Relaxed crystal structures

YCu5O4 (P-3m1), relaxed in r2SCAN:
{"group": "P-3m1", "cell": {"a": 3.867, "c": 9.089}, "sites": [["Y", "1a", 0, 0, 0], ["Cu", "1b", 0, 0, 0.5], ["Cu", "2d", "1/3", "2/3", 0.2964], ["Cu", "2d", "1/3", "2/3", 0.5828], ["O", "2c", 0, 0, 0.2985], ["O", "2d", "1/3", "2/3", 0.091]]}

YCu5O4 (P2/c), relaxed in r2SCAN:
{"group": "P2/c", "cell": {"a": 11.949, "b": 3.629, "c": 6.099, "beta": 93.86}, "sites": [["Y", "2e", 0, 0.2428, 0.25], ["Cu", "4g", 0.2277, 0.4387, 0.959], ["Cu", "4g", 0.3627, 0.002, 0.232], ["Cu", "2b", 0.5, 0.5, 0], ["O", "4g", 0.0856, 0.2515, 0.9269], ["O", "4g", 0.3592, 0.7129, 0.9824]]}

YCu5O4 (P2/c), relaxed in r2SCAN:
{"group": "P2/c", "cell": {"a": 12.706, "b": 3.576, "c": 6.151, "beta": 94.51}, "sites": [["Y", "2e", 0, 0.2471, 0.25], ["Cu", "4g", 0.2223, 0.2808, 0.954], ["Cu", "4g", 0.3791, 0.0006, 0.2305], ["Cu", "2b", 0.5, 0.5, 0], ["O", "4g", 0.0797, 0.254, 0.9292], ["O", "4g", 0.3672, 0.2814, 0.9783]]}

YCu5O4 (P2/c), relaxed in r2SCAN:
{"group": "P2/c", "cell": {"a": 24.201, "b": 3.629, "c": 6.121, "beta": 92.88}, "sites": [["Y", "4g", 0.1161, 0.2466, 0.6088], ["Cu", "2e", 0, 0.2505, 0.25], ["Cu", "4g", 0.2283, 0.4392, 0.9511], ["Cu", "4g", 0.2948, 0.002, 0.709], ["Cu", "4g", 0.3623, 0.4999, 0.9722], ["Cu", "4g", 0.4311, 0.0001, 0.7363], ["Cu", "2b", 0.5, 0.5, 0], ["O", "4g", 0.0747, 0.2506, 0.2648], ["O", "4g", 0.1583, 0.251, 0.9504], ["O", "4g", 0.2931, 0.715, 0.9578], ["O", "4g", 0.4312, 0.2793, 0.9864]]}

YCu5O4 (P2/c), relaxed in r2SCAN:
{"group": "P2/c", "cell": {"a": 48.672, "b": 3.628, "c": 6.133, "beta": 91}, "sites": [["Y", "4g", 0.0577, 0.25, 0.9229], ["Y", "4g", 0.1729, 0.2466, 0.2679], ["Cu", "2e", 0, 0.25, 0.25], ["Cu", "4g", 0.1153, 0.2502, 0.5959], ["Cu", "4g", 0.2287, 0.4395, 0.9559], ["Cu", "4g", 0.2616, 1.002, 0.2158], ["Cu", "4g", 0.2951, 0.4999, 0.9707], ["Cu", "4g", 0.3292, 0.0001, 0.2251], ["Cu", "4g", 0.3634, 0.5, 0.98], ["Cu", "4g", 0.3976, 0, 0.235], ["Cu", "4g", 0.4317, 0.5, 0.99], ["Cu", "4g", 0.4659, 0, 0.245], ["Cu", "2b", 0.5, 0.5, 0], ["O", "4g", 0.0371, 0.25, 0.2549], ["O", "4g", 0.0782, 0.25, 0.591], ["O", "4g", 0.1525, 0.2505, 0.6007], ["O", "4g", 0.1939, 0.251, 0.9378], ["O", "4g", 0.2608, 0.716, 0.9665], ["O", "4g", 0.3293, 0.2783, 0.975], ["O", "4g", 0.3976, 0.722, 0.9849], ["O", "4g", 0.4659, 0.278, 0.995]]}

YCu5O4 (P2/c), relaxed in r2SCAN+rVV10:
{"group": "P2/c", "cell": {"a": 11.931, "b": 3.611, "c": 6.071, "beta": 93.77}, "sites": [["Y", "2e", 0, 0.2437, 0.25], ["Cu", "4g", 0.2276, 0.4373, 0.9592], ["Cu", "4g", 0.3629, 0.0023, 0.2324], ["Cu", "2b", 0.5, 0.5, 0], ["O", "4g", 0.0857, 0.2499, 0.9264], ["O", "4g", 0.3591, 0.711, 0.9829]]}

YCu5O4 (P2/c), relaxed in r2SCAN+rVV10:
{"group": "P2/c", "cell": {"a": 48.649, "b": 3.606, "c": 6.104, "beta": 90.99}, "sites": [["Y", "4g", 0.0577, 0.25, 0.9231], ["Y", "4g", 0.1729, 0.2471, 0.2684], ["Cu", "2e", 0, 0.25, 0.25], ["Cu", "4g", 0.1153, 0.2503, 0.5962], ["Cu", "4g", 0.2286, 0.4382, 0.9573], ["Cu", "4g", 0.2616, 0.0024, 0.2179], ["Cu", "4g", 0.2951, 0.5001, 0.9727], ["Cu", "4g", 0.3292, 0.0001, 0.2267], ["Cu", "4g", 0.3634, 0.5001, 0.9813], ["Cu", "4g", 0.3976, 0, 0.2359], ["Cu", "4g", 0.4317, 0.5, 0.9906], ["Cu", "4g", 0.4659, 0, 0.2453], ["Cu", "2b", 0.5, 0.5, 0], ["O", "4g", 0.0371, 0.25, 0.2551], ["O", "4g", 0.0783, 0.25, 0.591], ["O", "4g", 0.1524, 0.2505, 0.6012], ["O", "4g", 0.1939, 0.2492, 0.9381], ["O", "4g", 0.2607, 0.7139, 0.9688], ["O", "4g", 0.3293, 0.2808, 0.9767], ["O", "4g", 0.3976, 0.7197, 0.9859], ["O", "4g", 0.4659, 0.2803, 0.9954]]}

YCu5O4 (P2/c), relaxed in r2SCAN+rVV10:
{"group": "P2/c", "cell": {"a": 12.719, "b": 3.545, "c": 6.107, "beta": 94.47}, "sites": [["Y", "2e", 0, 0.2467, 0.25], ["Cu", "4g", 0.2223, 0.285, 0.9539], ["Cu", "4g", 0.3788, 0.0006, 0.2302], ["Cu", "2b", 0.5, 0.5, 0], ["O", "4g", 0.0801, 0.2541, 0.9293], ["O", "4g", 0.3667, 0.288, 0.978]]}

YCu5O4 (C2/c), relaxed in r2SCAN:
{"group": "C2/c", "cell": {"a": 22.673, "b": 8.093, "c": 5.747, "beta": 95.46}, "sites": [["Y", "8f", 0.0597, 0.1304, 0.4805], ["Cu", "4c", 0.25, 0.25, 0], ["Cu", "4d", 0.25, 0.25, 0.5], ["Cu", "8f", 0.0523, 0.4731, 0.1882], ["Cu", "8f", 0.1198, 0.2513, 0.968], ["Cu", "8f", 0.1708, 0.4803, 0.7017], ["Cu", "8f", 0.191, 0.0036, 0.2255], ["O", "4e", 0, 0.3062, 0.25], ["O", "4e", 0, 0.953, 0.25], ["O", "8f", 0.1039, 0.3501, 0.6718], ["O", "8f", 0.1146, 0.0807, 0.1817], ["O", "8f", 0.2377, 0.3893, 0.2468]]}

YCu5O4 (C2/c), relaxed in r2SCAN+rVV10:
{"group": "C2/c", "cell": {"a": 22.609, "b": 8.071, "c": 5.71, "beta": 95.38}, "sites": [["Y", "8f", 0.0598, 0.1305, 0.4804], ["Cu", "4c", 0.25, 0.25, 0], ["Cu", "4d", 0.25, 0.25, 0.5], ["Cu", "8f", 0.0521, 0.4728, 0.1853], ["Cu", "8f", 0.1202, 0.2526, 0.9668], ["Cu", "8f", 0.1708, 0.4802, 0.6998], ["Cu", "8f", 0.191, 0.0043, 0.2252], ["O", "4e", 0, 0.3059, 0.25], ["O", "4e", 0, 0.9525, 0.25], ["O", "8f", 0.1039, 0.3505, 0.6685], ["O", "8f", 0.1146, 0.0813, 0.1804], ["O", "8f", 0.2377, 0.3901, 0.2468]]}
